Relaxed point defects in GaIn4Te5 (Cm)

Each is one defect in a periodic cell, named by the atoms that it adds and removes. Nearby atoms may have rearranged, and its site needn't be the most stable one. Unless it was free, the lattice is the bulk crystal's, which may come from another functional.

One In vacancy (Ga6In23Te30, charge -1), relaxed in r2SCAN+rVV10:
59
Lattice="-2.4926 4.2603 8.8232 -2.4926 -8.5206 8.8232 15.9895 2.1301 8.7698" pbc="T T T"
Ga -1.246 0.004 5.613
Ga -1.324 -4.257 5.65
In 2.424 -2.129 5.758
In 6.134 0.008 5.799
In 2.425 2.121 5.766
Te -0.185 -2.132 6.901
Te -0.158 2.122 6.928
Te 3.648 -0.011 7.2
Te 7.408 2.119 7.222
Te 1.138 -4.267 10.386
Te 1.129 0.003 10.387
Te 8.602 -0.009 10.388
Te 1.131 4.266 10.384
Te 4.896 -2.133 10.506
Te 4.902 2.147 10.462
Te -2.702 -6.388 10.685
Te -2.725 -2.115 10.708
Te -2.725 2.122 10.683
Te 12.271 2.342 10.967
In -0.101 -6.391 11.819
In 3.612 -4.294 11.827
In -0.094 -2.137 11.813
In 3.599 0.018 11.837
In 11.064 -0.042 11.824
In -0.109 2.136 11.809
In 3.601 4.267 11.831
In 7.42 -2.135 11.873
In 7.376 2.078 11.897
Ga 14.714 2.129 11.933
In 11.15 4.275 13.256
Ga -3.746 -4.259 14.472
In 3.642 -4.299 14.614
In -0.067 -2.141 14.586
In 3.635 0.007 14.625
In 11.071 -0.048 14.586
In 7.42 -6.331 14.675
In 11.059 -4.194 14.673
In 7.455 -2.157 14.677
In 7.416 2.077 14.672
Te 12.307 2.353 15.393
Te 8.979 4.261 15.537
Te -2.675 -2.119 15.732
Te 1.155 -4.271 16.017
Te 4.909 -2.156 15.979
Te 12.484 -2.1 15.97
Te 1.144 -0.004 16.021
Te 4.899 2.138 16.022
Te 8.676 -0.037 16.129
Te 8.645 -4.254 16.189
Te 6.124 0.006 19.229
Te 2.423 -2.15 19.266
Te 9.933 2.124 19.282
Te 6.45 -4.262 19.851
Te 9.761 -2.325 19.875
In 4.888 -2.082 20.723
In 8.559 0.082 20.728
Ga 12.235 -2.129 20.79
Ga 12.161 2.142 20.758
Te 9.829 -2.317 24.289

One In vacancy (Ga6In23Te30, charge -3), relaxed in r2SCAN+rVV10:
59
Lattice="-2.4926 4.2603 8.8232 -2.4926 -8.5206 8.8232 15.9895 2.1301 8.7698" pbc="T T T"
Ga -1.344 -0.018 5.634
Ga -1.32 -4.267 5.654
In 2.438 -2.141 5.756
In 6.144 0.004 5.782
In 2.41 2.122 5.777
Te -0.16 -2.15 6.88
Te -0.186 2.118 6.88
Te 3.656 -0.009 7.192
Te 7.423 2.118 7.164
Te 1.131 -4.255 10.412
Te 1.136 0.006 10.369
Te 1.122 4.27 10.389
Te 4.892 -2.134 10.511
Te 8.621 0.001 10.462
Te 4.921 2.137 10.5
Te -2.719 -6.401 10.736
Te -2.699 -2.117 10.741
Te -2.713 2.117 10.719
Te 12.291 2.29 10.799
In -0.118 -6.389 11.831
In -0.091 -2.111 11.827
In 3.593 0.023 11.827
In -0.104 2.128 11.809
In 3.6 4.265 11.823
In 3.588 -4.259 11.876
In 7.411 -2.114 11.899
In 11.127 0 11.855
Ga 14.625 2.117 11.948
In 7.492 2.227 11.859
In 10.989 4.286 13.281
Ga -3.852 -4.271 14.457
In 11.151 -4.269 14.639
In -0.052 -2.126 14.594
In 3.649 -0.004 14.606
In 11.141 -0.018 14.624
In 7.511 -6.482 14.671
In 3.637 -4.271 14.658
In 7.439 -2.149 14.68
In 7.531 2.224 14.656
Te 12.354 2.272 15.637
Te -2.659 -2.138 15.69
Te 4.939 2.125 15.945
Te 1.14 -4.267 16.04
Te 4.901 -2.126 16.017
Te 12.498 -2.133 15.972
Te 1.172 0.001 16.028
Te 8.675 -4.278 16.072
Te 8.665 -0.004 16.059
Te 8.764 4.263 16.079
Te 6.144 -4.245 19.201
Te 2.412 -2.101 19.344
Te 6.132 0.01 19.314
Te 9.942 2.136 19.302
Te 9.831 -2.247 19.562
In 4.984 -2.22 20.697
In 8.653 0.004 20.691
Ga 12.139 -2.129 20.768
Ga 12.17 2.134 20.767
Te 9.876 -2.277 24.514

One In vacancy (Ga6In23Te30, charge -2, atomic moments summing to 0.6 μB), relaxed in r2SCAN+rVV10:
59
Lattice="-2.4926 4.2603 8.8232 -2.4926 -8.5206 8.8232 15.9895 2.1301 8.7698" pbc="T T T"
Ga -1.297 -0.003 5.625
Ga -1.321 -4.262 5.652
In 2.428 -2.14 5.76
In 6.136 0.005 5.801
In 2.408 2.125 5.771
Te -0.175 -2.139 6.89
Te -0.178 2.127 6.907
Te 3.643 -0.009 7.194
Te 7.401 2.119 7.217
Te 1.134 -4.26 10.399
Te 1.138 0.002 10.379
Te 8.614 -0.007 10.416
Te 1.126 4.269 10.393
Te 4.9 -2.132 10.517
Te 4.885 2.142 10.461
Te -2.712 -6.393 10.708
Te -2.709 -2.108 10.719
Te -2.711 2.12 10.702
Te 12.294 2.306 10.865
In -0.114 -6.387 11.825
In 3.606 -4.288 11.84
In -0.093 -2.122 11.82
In 3.597 0.018 11.84
In 11.098 -0.017 11.836
In -0.102 2.128 11.811
In 3.598 4.265 11.833
In 7.433 -2.131 11.884
In 7.385 2.116 11.88
Ga 14.675 2.121 11.94
In 11.152 4.275 13.253
Ga -3.801 -4.256 14.463
In 3.637 -4.297 14.625
In -0.067 -2.129 14.589
In 3.643 0.003 14.627
In 11.105 -0.029 14.603
In 7.427 -6.376 14.668
In 11.096 -4.221 14.654
In 7.465 -2.157 14.679
In 7.426 2.113 14.66
Te 12.34 2.294 15.542
Te -2.669 -2.125 15.718
Te 8.909 4.257 15.67
Te 1.145 -4.265 16.019
Te 4.915 -2.156 15.984
Te 12.492 -2.113 15.97
Te 1.157 -0.004 16.028
Te 4.9 2.133 16.017
Te 8.658 -4.268 16.146
Te 8.671 -0.022 16.102
Te 2.405 -2.141 19.278
Te 6.131 0.007 19.254
Te 9.937 2.136 19.281
Te 6.369 -4.261 19.68
Te 9.802 -2.267 19.717
In 4.899 -2.121 20.711
In 8.603 0.056 20.706
Ga 12.197 -2.119 20.776
Ga 12.163 2.142 20.76
Te 9.852 -2.277 24.408

One Ga vacancy (Ga5In24Te30, charge -1), relaxed in r2SCAN+rVV10:
59
Lattice="-2.4926 4.2603 8.8232 -2.4926 -8.5206 8.8232 15.9895 2.1301 8.7698" pbc="T T T"
Ga -1.297 0.065 5.444
In 2.577 2.152 5.593
In 2.468 -2.109 5.817
In 6.101 0.009 5.767
Ga -1.284 -4.122 5.88
Te -0.136 2.366 6.464
Te -0.147 -1.934 6.94
Te 7.432 2.122 7.114
Te 3.639 0.057 7.215
Te 1.162 4.122 10.309
Te 1.044 -4.222 10.421
Te 8.633 -0.031 10.421
Te 12.434 2.046 10.411
Te 4.852 -2.122 10.519
Te 0.985 -0.133 10.469
Te 4.838 2.052 10.482
Te -2.682 -6.613 10.566
Te -2.671 1.844 10.787
In -0.148 -6.511 11.654
In 3.53 -4.276 11.828
Te -3.038 -2.712 11.787
In 11.114 -0.015 11.827
Ga 14.761 2.018 11.756
In 7.368 2.111 11.798
In 3.565 4.211 11.81
In 7.359 -2.113 11.888
In 3.486 -0.041 11.863
In -0.068 2.092 11.869
In -0.175 -2.226 12.055
Ga -3.53 -3.804 14.274
In 11.169 4.306 14.342
In 11.083 -4.145 14.46
In 7.437 -6.375 14.555
In 3.631 -4.249 14.61
In 3.628 0.038 14.641
In 11.124 0.053 14.599
In 7.454 2.174 14.571
In 7.432 -2.092 14.673
In 0.055 -2.053 14.804
Te 12.51 2.233 15.776
Te 8.775 4.302 15.92
Te 8.683 -4.273 16.002
Te 4.905 -2.115 15.989
Te 12.394 -2.081 15.978
Te -2.559 -1.958 15.95
Te 8.665 0.076 16.043
Te 4.952 2.174 15.957
Te 1.197 -4.316 16.074
Te 1.231 0.105 16.178
Te 9.779 -2.117 19.081
Te 6.039 -4.292 19.156
Te 6.014 0.052 19.208
Te 2.329 -2.147 19.276
Te 10.01 2.088 19.419
In 8.63 -4.225 20.405
In 8.552 -0.101 20.513
In 4.87 -2.143 20.598
Ga 12.149 1.999 21.038
Te 10.127 -2.03 24.329

One Ga vacancy (Ga5In24Te30, charge -3), relaxed in r2SCAN+rVV10:
59
Lattice="-2.4926 4.2603 8.8232 -2.4926 -8.5206 8.8232 15.9895 2.1301 8.7698" pbc="T T T"
Ga -1.232 -4.259 5.662
Ga -1.245 -0.031 5.66
In 2.445 -2.138 5.764
In 6.102 -0.011 5.753
In 2.391 2.077 5.755
Te -0.195 2.107 6.798
Te -0.128 -2.14 6.941
Te 7.401 2.124 7.107
Te 3.682 -0.026 7.215
Te 1.126 4.259 10.335
Te 1.064 -4.261 10.393
Te 1.15 0.021 10.352
Te 8.608 -0.009 10.446
Te 4.879 -2.133 10.512
Te 4.89 2.133 10.454
Te 12.423 2.118 10.586
Te -2.675 2.14 10.717
Te -2.748 -2.101 10.826
Te -2.793 -6.356 10.905
In -0.176 -6.43 11.804
In 3.503 -4.262 11.822
In -0.16 -2.081 11.802
In 3.561 0.018 11.825
In -0.068 2.138 11.803
In 7.389 2.151 11.825
In 3.55 4.257 11.793
In 7.372 -2.12 11.9
In 11.081 0.006 11.893
Ga 14.752 2.13 11.965
Ga -3.843 -4.279 13.634
In 7.443 -6.392 14.6
In 3.553 -4.267 14.603
In 11.217 -4.349 14.614
In -0.108 -2.097 14.576
In 3.604 0.009 14.607
In 7.448 2.124 14.601
In 11.218 4.35 14.589
In 7.42 -2.137 14.682
In 11.113 -0.016 14.657
Te -2.682 -2.134 15.64
Te 12.488 -2.142 15.903
Te 4.929 2.135 15.949
Te 12.465 2.132 15.885
Te 1.102 -4.267 16.009
Te 8.693 -4.282 16.015
Te 4.875 -2.142 15.971
Te 1.17 0.005 16.047
Te 8.692 4.255 15.983
Te 8.632 0.015 16.08
Te 9.851 -2.116 19.136
Te 6.148 -4.263 19.252
Te 2.378 -2.115 19.301
Te 6.132 0.047 19.309
Te 9.94 2.151 19.418
In 8.703 -4.137 20.631
In 4.905 -2.13 20.644
In 8.708 -0.108 20.652
Ga 12.28 2.14 20.786
Te 10.015 -2.139 24.792

One Ga vacancy (Ga5In24Te30, charge -2, atomic moments summing to 0.6 μB), relaxed in r2SCAN+rVV10:
59
Lattice="-2.4926 4.2603 8.8232 -2.4926 -8.5206 8.8232 15.9895 2.1301 8.7698" pbc="T T T"
Ga -1.262 -4.246 5.681
Ga -1.266 -0.026 5.679
In 2.466 2.091 5.746
In 2.443 -2.133 5.772
In 6.099 -0.008 5.755
Te -0.162 2.154 6.736
Te -0.136 -2.134 6.949
Te 7.405 2.119 7.115
Te 3.677 -0.024 7.226
Te 1.107 0.027 10.332
Te 1.11 4.258 10.324
Te 1.073 -4.255 10.369
Te 4.87 -2.125 10.498
Te 8.62 -0.004 10.471
Te 4.876 2.129 10.466
Te 12.433 2.109 10.539
Te -2.687 2.142 10.72
Te -2.817 -6.288 11.064
Te -2.811 -2.215 11.067
In -0.132 -6.422 11.797
In 3.515 -4.257 11.817
In -0.124 -2.086 11.802
In 3.534 0.009 11.813
In -0.077 2.145 11.812
In 7.376 2.148 11.846
In 3.542 4.262 11.796
In 7.37 -2.135 11.885
In 11.109 0.004 11.887
Ga 14.715 2.119 11.981
Ga -3.607 -4.259 13.624
In 11.134 4.242 14.548
In 7.443 -6.386 14.61
In 3.577 -4.269 14.6
In 11.125 -4.249 14.56
In -0.031 -2.093 14.576
In 3.596 0.006 14.598
In 7.446 2.13 14.627
In 7.426 -2.151 14.671
In 11.145 -0.023 14.661
Te -2.651 -2.162 15.571
Te 12.486 -2.158 15.947
Te 4.917 2.133 15.947
Te 12.472 2.129 15.931
Te 1.133 -4.264 16.029
Te 4.883 -2.138 15.962
Te 8.678 4.269 16.03
Te 8.681 -4.284 16.062
Te 1.171 0.018 16.063
Te 8.656 -0.004 16.067
Te 6.092 -4.265 19.219
Te 6.082 0.034 19.234
Te 2.372 -2.118 19.3
Te 9.928 -2.122 19.389
Te 9.936 2.154 19.37
In 8.608 -4.219 20.604
In 4.898 -2.123 20.647
In 8.602 -0.037 20.615
Ga 12.225 2.159 20.805
Te 10.152 -2.135 24.361

One Te vacancy (Ga6In24Te29, charge +2), relaxed in r2SCAN+rVV10:
59
Lattice="-2.4926 4.2603 8.8232 -2.4926 -8.5206 8.8232 15.9895 2.1301 8.7698" pbc="T T T"
Ga -1.292 -4.25 5.614
Ga -1.331 -0.017 5.641
In 2.491 -2.089 5.882
In 6.057 -0.029 5.885
In 2.479 2.025 5.898
Te -0.175 2.121 6.832
Te -0.158 -2.142 6.86
Te 7.401 2.116 7.142
Te 3.664 -0.027 7.424
Te 1.11 -4.391 10.445
Te 4.856 -2.129 10.421
Te 8.569 0.025 10.403
Te 1.121 0.175 10.453
Te 12.453 2.131 10.468
Te 4.74 2.23 10.514
Te -2.677 -2.115 10.707
Te -2.551 -6.445 10.809
Te -2.499 2.208 10.832
In 3.603 -4.257 11.812
In -0.054 -2.099 11.754
In 7.364 -2.125 11.809
In 3.612 -0.002 11.831
In 11.072 0.027 11.785
In 7.31 2.166 11.811
In 0.107 -6.659 11.896
Ga 14.693 2.126 11.933
In 0.19 2.489 11.904
In 3.176 4.233 11.898
Ga -3.795 -4.265 14.427
In 11.116 -4.263 14.523
In -0.03 -2.126 14.533
In 7.392 -6.412 14.568
In 3.659 -4.257 14.601
In 7.389 -2.138 14.604
In 3.655 -0.035 14.617
In 11.098 0.005 14.561
In 7.387 2.124 14.602
In 11.107 4.248 14.559
Te -2.643 -2.139 15.614
Te 12.466 -2.14 15.832
Te 12.446 2.121 15.888
Te 1.153 -4.264 15.973
Te 8.668 -4.288 15.954
Te 4.917 -2.155 16.011
Te 1.168 -0.035 16.019
Te 8.65 -0.01 15.994
Te 4.909 2.1 15.997
Te 8.654 4.254 15.981
Te 6.115 -4.272 19.207
Te 6.089 -0.002 19.218
Te 2.209 -2.237 19.327
Te 9.97 -2.156 19.283
Te 9.968 2.177 19.301
In 8.603 -4.269 20.606
In 4.812 -2.165 20.59
In 8.621 0.001 20.568
Ga 12.238 -2.142 20.715
Ga 12.251 2.17 20.726
Te 9.971 -2.131 24.658

One Te vacancy (Ga6In24Te29, charge -2), relaxed in r2SCAN+rVV10:
59
Lattice="-2.4926 4.2603 8.8232 -2.4926 -8.5206 8.8232 15.9895 2.1301 8.7698" pbc="T T T"
Ga -1.19 -4.175 5.683
Ga -1.273 0.005 5.688
In 5.719 -0.372 5.822
In 2.358 1.599 5.84
In 2.916 -1.296 5.904
Te 0.019 -2.052 6.817
Te -0.242 2.171 6.916
Te 7.203 1.905 7.015
Te 1.068 -4.177 10.337
Te 1.18 4.357 10.256
Te 4.852 -2.093 10.409
Te 8.637 -0.018 10.401
Te 4.877 2.072 10.355
Te 1.115 0.106 10.475
Te 12.443 2.138 10.528
Te -2.692 -6.366 10.744
Te -2.637 -2.096 10.793
Te -2.591 2.172 10.838
In 3.571 -4.301 11.684
In 7.339 -2.14 11.79
In 11.092 0.007 11.83
In 7.325 2.105 11.776
In 3.648 4.274 11.829
In -0.006 -6.371 11.886
In 0.003 -2.073 11.913
In 3.605 0.03 11.866
Ga 14.716 2.164 11.986
In 0.08 2.346 11.993
In 3.53 -4.434 14.473
Ga -3.773 -4.228 14.475
In 7.238 -6.48 14.558
In 11.091 -4.229 14.637
In 7.319 -2.179 14.577
In 11.112 -0.023 14.597
In 7.393 2.076 14.56
In 11.116 4.265 14.589
In 0.021 -2.111 14.694
In 3.593 -0.049 14.658
Te -2.643 -2.103 15.723
Te 1.096 -4.502 15.911
Te 4.815 -2.303 15.907
Te 12.516 -2.103 15.901
Te 12.441 2.118 15.887
Te 8.562 -4.331 15.955
Te 8.637 -0.072 15.978
Te 1.127 0.198 16.011
Te 4.998 2.008 15.999
Te 8.628 4.233 15.958
Te 2.387 -2.123 19.087
Te 6.125 -4.28 19.224
Te 6.149 -0.017 19.251
Te 9.944 -2.1 19.363
Te 9.975 2.143 19.369
In 8.593 -4.252 20.643
In 4.798 -2.147 20.589
In 8.603 0.026 20.689
Ga 12.227 -2.108 20.781
Ga 12.251 2.174 20.813
Te 9.963 -2.11 24.707

One Te vacancy (Ga6In24Te29, charge -4), loosely relaxed in r2SCAN+rVV10:
59
Lattice="-2.4926 4.2603 8.8232 -2.4926 -8.5206 8.8232 15.9895 2.1301 8.7698" pbc="T T T"
In 2.687 1.696 5
In 6.24 -0.09 5.622
Ga -1.219 -0.046 5.608
Ga -1.244 -4.267 5.712
In 2.558 -2.312 5.693
Te 0.087 2.053 6.62
Te -0.147 -2.147 6.928
Te 3.714 -0.075 7.126
Te 7.343 2.149 7.262
Te 1.198 -3.948 10.228
Te 1.076 0.4 10.418
Te 4.848 -1.985 10.517
Te 8.568 0.061 10.544
Te 4.84 2.248 10.471
Te 12.346 2.13 10.571
Te -2.773 -6.414 10.725
In 0.327 -7.065 10.794
Te -2.689 -2.109 10.801
Te -2.742 2.073 10.79
In 3.023 4.388 11.605
In 3.546 -4.214 11.749
In 0.042 -1.891 11.744
In -0.047 2.884 11.821
In 7.3 -2.089 11.898
In 11.043 0.016 11.908
In 3.503 0.184 11.854
Ga 14.68 2.111 11.92
In 7.218 2.211 11.925
Ga -3.69 -4.344 14.45
In 3.603 -4.329 14.542
In 0.072 -2.157 14.512
In 11.152 -4.304 14.711
In 7.389 -2.168 14.679
In 3.587 0.016 14.666
In 11.15 -0.025 14.675
In 7.312 2.108 14.713
In 11.133 4.23 14.671
In 7.321 -6.412 14.766
Te 1.041 -4.509 15.703
Te -2.572 -2.184 15.668
Te 12.537 2.113 15.915
Te 4.873 -2.185 15.972
Te 12.502 -2.158 15.976
Te 8.673 -4.279 16.111
Te 8.667 -0.024 16.066
Te 8.662 4.223 16.096
Te 1.203 -0.164 16.187
Te 4.91 2.053 16.167
Te 2.425 -2.09 19.314
Te 6.091 -4.213 19.373
Te 9.88 -2.081 19.425
Te 6.067 -0.002 19.377
Te 9.879 2.122 19.455
In 8.578 -4.241 20.727
Ga 12.218 -2.174 20.767
In 4.773 -2.129 20.813
In 8.524 0.014 20.766
Ga 12.188 2.133 20.84
Te 10.068 -2.19 24.759

One Te vacancy (Ga6In24Te29, charge +1, atomic moments summing to 0.6 μB), relaxed in r2SCAN+rVV10:
59
Lattice="-2.4926 4.2603 8.8232 -2.4926 -8.5206 8.8232 15.9895 2.1301 8.7698" pbc="T T T"
Ga -1.275 -4.258 5.616
Ga -1.311 -0.009 5.635
In 2.503 -2.078 5.863
In 6.021 -0.024 5.869
In 2.486 2.035 5.856
Te -0.164 2.126 6.843
Te -0.15 -2.139 6.861
Te 7.386 2.114 7.135
Te 3.644 -0.012 7.434
Te 1.105 -4.396 10.425
Te 4.861 -2.135 10.43
Te 8.566 0.026 10.406
Te 1.112 0.17 10.446
Te 12.46 2.132 10.477
Te 4.727 2.238 10.53
Te -2.671 -2.118 10.7
Te -2.533 -6.448 10.792
Te -2.498 2.204 10.818
In 3.585 -4.255 11.82
In -0.049 -2.112 11.766
In 7.363 -2.13 11.815
In 3.6 -0.006 11.831
In 11.071 0.026 11.786
In 7.301 2.169 11.815
In 0.144 -6.708 11.872
Ga 14.711 2.13 11.933
In 0.198 2.509 11.892
In 3.126 4.245 11.89
Ga -3.781 -4.269 14.425
In 11.119 -4.268 14.526
In -0.028 -2.131 14.539
In 7.384 -6.411 14.569
In 3.633 -4.256 14.605
In 7.389 -2.14 14.604
In 3.638 -0.037 14.614
In 11.1 0.005 14.561
In 7.38 2.126 14.601
In 11.109 4.252 14.557
Te -2.64 -2.146 15.642
Te 12.471 -2.139 15.83
Te 12.454 2.126 15.876
Te 1.141 -4.265 15.998
Te 8.667 -4.288 15.96
Te 4.911 -2.153 16.006
Te 1.16 -0.028 16.027
Te 8.647 -0.006 15.995
Te 4.894 2.108 15.982
Te 8.652 4.255 15.983
Te 6.113 -4.27 19.209
Te 6.098 -0.006 19.221
Te 2.208 -2.234 19.339
Te 9.984 -2.157 19.286
Te 9.978 2.177 19.307
In 8.604 -4.265 20.607
In 4.807 -2.163 20.599
In 8.629 -0.001 20.575
Ga 12.257 -2.149 20.723
Ga 12.265 2.167 20.736
Te 9.978 -2.134 24.661

One Te vacancy (Ga6In24Te29, charge -3, atomic moments summing to 0.6 μB), relaxed in r2SCAN+rVV10:
59
Lattice="-2.4926 4.2603 8.8232 -2.4926 -8.5206 8.8232 15.9895 2.1301 8.7698" pbc="T T T"
In 2.613 1.868 5.382
Ga -1.237 -0.041 5.62
In 6.266 -0.022 5.632
Ga -1.242 -4.279 5.689
In 2.558 -2.17 5.673
Te -0.012 2.077 6.744
Te -0.119 -2.153 6.895
Te 3.765 -0.063 7.199
Te 7.371 2.169 7.276
Te 1.101 -4.315 10.356
Te 1.079 0.27 10.375
Te 4.806 -2.002 10.491
Te 8.547 0.065 10.508
Te 12.367 2.149 10.55
Te 4.79 2.307 10.491
Te -2.795 2.072 10.749
Te -2.649 -6.445 10.754
Te -2.699 -2.139 10.763
In 0.309 -7.21 11.392
In 3.153 4.552 11.62
In 0.021 -2.055 11.698
In -0.123 2.67 11.713
In 3.558 -4.237 11.753
In 3.515 0.176 11.838
In 7.293 -2.104 11.858
In 11.039 0.022 11.867
Ga 14.676 2.129 11.921
In 7.224 2.222 11.896
Ga -3.727 -4.326 14.439
In 0.036 -2.143 14.476
In 3.631 -4.318 14.552
In 7.389 -2.161 14.643
In 3.603 0.035 14.637
In 11.134 -0.028 14.638
In 11.132 4.241 14.65
In 7.338 -6.399 14.738
In 11.149 -4.291 14.671
In 7.338 2.117 14.683
Te -2.581 -2.188 15.662
Te 1.088 -4.395 15.826
Te 12.511 -2.147 15.944
Te 12.515 2.104 15.901
Te 4.877 -2.157 15.956
Te 8.66 -0.022 16.041
Te 8.676 -4.264 16.083
Te 1.155 -0.083 16.075
Te 4.913 2.086 16.114
Te 8.665 4.235 16.076
Te 2.495 -2.011 19.224
Te 6.09 -4.206 19.338
Te 6.092 0.008 19.326
Te 9.909 -2.111 19.387
Te 9.889 2.12 19.416
In 8.571 -4.239 20.704
Ga 12.235 -2.205 20.746
In 8.551 0 20.722
In 4.812 -2.106 20.781
Ga 12.179 2.105 20.817
Te 10.043 -2.171 24.751

One interstitial In atom (Ga6In25Te30, charge -1), relaxed in r2SCAN+rVV10:
61
Lattice="-2.4926 4.2603 8.8232 -2.4926 -8.5206 8.8232 15.9895 2.1301 8.7698" pbc="T T T"
Ga -1.274 -4.317 5.589
Ga -1.296 -0.041 5.628
In 2.505 -2.177 5.739
In 6.197 -0.028 5.731
In 2.481 2.063 5.734
Te -0.143 -2.185 6.82
Te -0.146 2.085 6.848
Te 7.397 2.134 7.105
Te 3.685 -0.043 7.184
Te 1.015 -0.023 10.24
Te 1.072 -4.297 10.292
Te 1.047 4.234 10.253
Te 4.853 -2.156 10.433
Te 8.538 0.024 10.469
Te 12.388 2.133 10.548
Te 4.964 2.119 10.578
Te -2.703 -6.427 10.724
Te -2.706 -2.173 10.704
Te -2.711 2.122 10.722
In 7.48 -2.364 11.642
In 3.541 -4.302 11.725
In -0.066 -6.43 11.786
In -0.07 -2.156 11.776
In 3.437 -0.029 11.761
In 11.014 -0.028 11.785
In -0.07 2.11 11.783
In 3.475 4.273 11.772
Ga 14.658 2.114 11.94
In 6.671 3.716 12.631
In 6.583 0.463 12.69
Ga -3.747 -4.293 14.44
In 7.363 -6.494 14.484
In 3.582 -4.327 14.502
In 11.03 -4.305 14.509
In 0.012 -2.157 14.548
In 7.401 -2.225 14.47
In 11.141 -0.055 14.543
In 3.714 -0.021 14.54
In 11.097 4.228 14.614
In 7.572 2.092 14.881
Te -2.609 -2.161 15.656
Te 12.478 -2.214 15.804
Te 4.906 -2.228 15.86
Te 12.469 2.078 15.878
Te 1.155 -4.314 16
Te 8.625 -4.346 15.977
Te 1.198 -0.045 16.003
Te 4.889 2.107 16.028
Te 8.761 -0.228 16.061
Te 8.719 4.354 16.16
Te 6.3 0.026 18.814
Te 6.075 -4.246 19.259
Te 2.412 -2.151 19.25
Te 9.944 -2.201 19.347
Te 9.939 2.121 19.298
In 5.036 -1.873 20.498
In 8.568 -0.028 20.544
In 8.497 -4.277 20.671
Ga 12.191 2.103 20.723
Ga 12.198 -2.167 20.755
Te 9.992 -2.127 24.639

One interstitial In atom (Ga6In25Te30, charge -3), loosely relaxed in r2SCAN+rVV10:
61
Lattice="-2.4926 4.2603 8.8232 -2.4926 -8.5206 8.8232 15.9895 2.1301 8.7698" pbc="T T T"
Ga -1.254 -4.288 5.626
Ga -1.286 -0.006 5.563
In 2.511 -2.109 5.706
In 6.367 -0.229 5.882
Te -0.002 2.126 6.465
Te -0.143 -2.114 6.805
Te 3.757 0.022 7.028
Te 7.401 2.023 7.292
In 2.255 2.385 8.576
Te 0.885 -4.247 9.99
Te 4.843 -2.041 10.335
Te 1.053 -0.008 10.318
Te 8.497 -0.035 10.502
Te 12.26 2.096 10.54
Te 0.909 4.444 10.519
Te -2.903 -6.405 10.646
Te 4.785 2.276 10.589
Te -2.818 -2.142 10.705
Te -2.789 2.101 10.712
In 3.206 -4.112 11.731
In -0.117 -2.235 11.685
In 3.559 0.021 11.789
In -0.131 2.143 11.779
In 10.939 -0.006 11.924
In 7.294 2.126 11.915
Ga 14.563 2.119 11.889
In 7.157 -2.184 11.978
In 3.389 4.623 12.014
In -0.379 -6.027 12.058
In 1.84 -6.074 13.882
In 5.08 -4.36 13.899
Ga -3.818 -4.299 14.377
In 0.001 -2.297 14.461
In 3.639 -0.187 14.594
In 11.108 -4.298 14.724
In 11.125 -0.023 14.685
In 7.44 2.042 14.707
In 11.118 4.219 14.658
In 7.404 -6.565 14.772
In 7.369 -2.093 14.763
Te -2.64 -2.199 15.608
Te 12.531 -2.153 15.932
Te 1.099 -0.064 15.904
Te 12.537 2.105 15.906
Te 1.369 -4.155 15.982
Te 8.629 -4.309 16.085
Te 4.852 -2.266 16.067
Te 4.983 1.852 16.126
Te 8.733 -0.028 16.184
Te 8.737 4.122 16.187
Te 9.733 -2.123 19.345
Te 2.302 -2.017 19.252
Te 5.992 -4.222 19.362
Te 6.034 -0.005 19.409
Te 9.817 2.127 19.45
In 8.465 -4.272 20.709
Ga 12.029 -2.149 20.695
In 4.636 -2.038 20.837
In 8.496 -0.01 20.788
Ga 12.139 2.114 20.77
Te 10.009 -2.174 24.757

One interstitial In atom (Ga6In25Te30, charge -2, atomic moments summing to 0.5 μB), relaxed in r2SCAN+rVV10:
61
Lattice="-2.4926 4.2603 8.8232 -2.4926 -8.5206 8.8232 15.9895 2.1301 8.7698" pbc="T T T"
Ga -1.302 -0.013 5.571
Ga -1.264 -4.274 5.669
In 2.461 -2.11 5.774
In 6.28 -0.156 5.812
Te 0.142 2.141 6.219
Te -0.176 -2.097 6.867
Te 3.744 0.02 7.08
Te 7.386 2.061 7.193
In 2.117 2.368 8.571
Te 0.913 -4.227 10.064
Te 4.765 -2.165 10.408
Te 1.034 -0.002 10.391
Te 8.481 -0.028 10.47
Te 4.803 2.127 10.519
Te 12.268 2.116 10.521
Te 0.934 4.438 10.593
Te -2.88 -6.394 10.663
Te -2.779 -2.118 10.741
Te -2.765 2.103 10.724
In 3.233 -4.352 11.743
In -0.103 -2.236 11.78
In 3.532 -0.058 11.822
In 10.937 0.004 11.878
In -0.145 2.145 11.852
In 7.312 2.128 11.902
Ga 14.569 2.119 11.883
In 3.505 4.347 11.873
In 7.161 -2.173 11.955
In -0.383 -6.025 12.109
In 5.072 -4.28 13.942
In 1.786 -6.052 13.993
Ga -3.841 -4.267 14.377
In 0 -2.29 14.551
In 3.606 -0.134 14.617
In 11.138 0.006 14.644
In 11.093 4.232 14.621
In 7.428 -6.514 14.74
In 11.117 -4.29 14.696
In 7.387 -2.054 14.746
In 7.432 2.063 14.694
Te -2.651 -2.198 15.643
Te 12.497 -2.134 15.93
Te 12.525 2.149 15.899
Te 1.095 -0.043 15.966
Te 8.64 -4.281 16.068
Te 1.37 -4.141 16.09
Te 4.878 -2.195 16.055
Te 4.945 1.948 16.055
Te 8.744 0.012 16.156
Te 8.708 4.159 16.151
Te 6.007 -4.248 19.302
Te 2.347 -2.139 19.254
Te 9.736 -2.106 19.322
Te 6.038 0.015 19.38
Te 9.845 2.131 19.442
In 8.47 -4.259 20.674
Ga 12.025 -2.123 20.686
In 4.729 -2.079 20.79
In 8.503 0.004 20.758
Ga 12.146 2.131 20.801
Te 10.003 -2.192 24.745
